Relaxed crystal structures

Ca2Ni3F12 (R-3), relaxed in PBE+U:
{"group": "R-3", "cell": {"a": 5.257, "c": 29.009}, "sites": [["Ni", "6c", 0, 0, 0.3337], ["Ni", "3b", 0, 0, 0.5], ["Ca", "6c", 0, 0, 0.0863], ["F", "18f", 0.3501, 0.0019, 0.0384], ["F", "18f", 0.3372, 0.3885, 0.1307]]}
